Relaxed structures: CdTe/Zn0.3125Cd0.1875Mg0.5Te on CdTe(001)

Each layer is strained to the substrate's lattice, and an alloy is one quasirandom cell.

Bulk Zn0.3125Cd0.1875Mg0.5Te, strained in its (001) plane (3 Cd, 8 Mg, 16 Te and 5 Zn atoms), relaxed in r2SCAN+rVV10:
32
Lattice="9.232 0 0 0 9.232 0 0 0 12.2262" pbc="T T T"
Mg 4.61 4.62 0.742
Zn 0.032 9.211 0.734
Mg 4.61 9.227 0.744
Mg 0.007 4.623 0.76
Te 2.227 0.029 2.247
Te 7.026 0.009 2.196
Te 2.311 4.623 2.337
Te 6.921 4.58 2.308
Mg 2.264 6.976 3.831
Mg 2.296 2.3 3.88
Mg 6.977 2.255 3.885
Cd 6.95 6.954 3.864
Te 4.619 2.205 5.424
Te 4.574 7.005 5.404
Te 0.031 2.309 5.52
Te 0.025 6.924 5.493
Zn 0.024 4.638 6.912
Mg 4.576 4.618 6.885
Zn 0.03 9.211 6.902
Zn 4.584 9.202 6.894
Te 6.922 9.219 8.23
Te 7 4.624 8.308
Te 2.213 4.71 8.43
Te 2.306 9.155 8.353
Mg 2.258 2.297 9.879
Cd 6.953 2.274 9.876
Zn 2.277 6.963 9.89
Cd 6.951 6.954 9.909
Te 4.581 2.308 11.42
Te 4.508 6.926 11.379
Te 0.016 2.221 11.521
Te 0.104 7.006 11.463

A superlattice of the two layers (28 Cd, 14 Mg, 48 Te and 6 Zn atoms), relaxed in r2SCAN:
96
Lattice="9.232 0 0 0 9.232 0 0 0 37.9233" pbc="T T T"
Cd 4.619 4.604 0.846
Cd 4.619 0.01 0.876
Cd 9.229 0.01 0.893
Cd 9.228 4.606 0.888
Te 2.313 0.007 2.51
Te 6.919 0.004 2.512
Te 2.319 4.61 2.497
Te 6.912 4.615 2.5
Cd 2.31 2.312 4.139
Cd 6.92 2.313 4.137
Cd 2.311 6.922 4.126
Cd 6.92 6.922 4.132
Te 4.616 2.31 5.77
Te 9.231 2.311 5.763
Te 0.001 6.924 5.757
Te 4.614 6.925 5.764
Cd 0 0.001 7.391
Cd 4.615 0 7.395
Cd 0 4.619 7.392
Cd 4.616 4.619 7.396
Te 2.307 0.002 9.025
Te 6.924 0.001 9.024
Te 2.307 4.618 9.022
Te 6.924 4.618 9.022
Cd 2.31 2.311 10.654
Cd 6.922 2.311 10.653
Cd 2.31 6.924 10.653
Cd 6.922 6.924 10.653
Te 0 2.313 12.28
Te 4.616 2.319 12.29
Te 0 6.923 12.278
Te 4.616 6.917 12.288
Cd 0.001 0 13.903
Cd 4.616 0.001 13.906
Cd 0.001 4.619 13.913
Cd 4.617 4.619 13.939
Te 6.926 0 15.53
Te 2.307 9.229 15.531
Te 2.296 4.62 15.561
Te 6.939 4.619 15.562
Cd 2.289 2.294 17.171
Cd 6.947 2.295 17.175
Cd 2.292 6.938 17.184
Cd 6.944 6.941 17.179
Te 0.004 2.228 18.839
Te 4.616 2.311 18.778
Te 4.621 6.92 18.796
Te 0 6.995 18.852
Mg 4.621 0.005 20.323
Mg 0.001 4.606 20.333
Mg 4.618 4.608 20.338
Zn 0.012 9.227 20.308
Te 2.224 0.011 21.795
Te 7.022 0.042 21.789
Te 2.307 4.608 21.897
Te 6.928 4.565 21.894
Mg 2.279 2.278 23.427
Mg 2.275 6.959 23.388
Cd 6.958 6.957 23.417
Mg 6.967 2.269 23.48
Te 4.597 2.215 24.98
Te 0.036 6.923 25.043
Te 4.579 7.003 24.955
Te 0.033 2.307 25.077
Mg 4.583 4.625 26.439
Zn 4.584 9.206 26.435
Zn 0.031 4.637 26.463
Zn 0.031 9.209 26.451
Te 6.921 9.223 27.773
Te 7.004 4.622 27.853
Te 2.309 9.152 27.893
Te 2.222 4.7 27.977
Mg 2.274 2.282 29.413
Cd 6.96 2.274 29.426
Zn 2.276 6.959 29.421
Cd 6.952 6.957 29.448
Te 4.503 6.928 30.903
Te 4.58 2.307 30.958
Te 0.109 7.013 30.993
Te 0.036 2.216 31.055
Mg 0.028 4.628 32.489
Mg 4.588 4.63 32.479
Zn 0.035 9.21 32.502
Mg 4.591 9.219 32.484
Te 7.003 0.01 33.93
Te 2.238 0.003 34.018
Te 6.923 4.598 33.992
Te 2.309 4.618 34.076
Mg 2.296 2.297 35.608
Mg 6.947 2.288 35.561
Mg 2.289 6.943 35.597
Cd 6.938 6.944 35.584
Te 4.634 2.293 37.122
Te 9.223 2.306 37.16
Te 0.022 6.926 37.199
Te 4.591 6.936 37.163
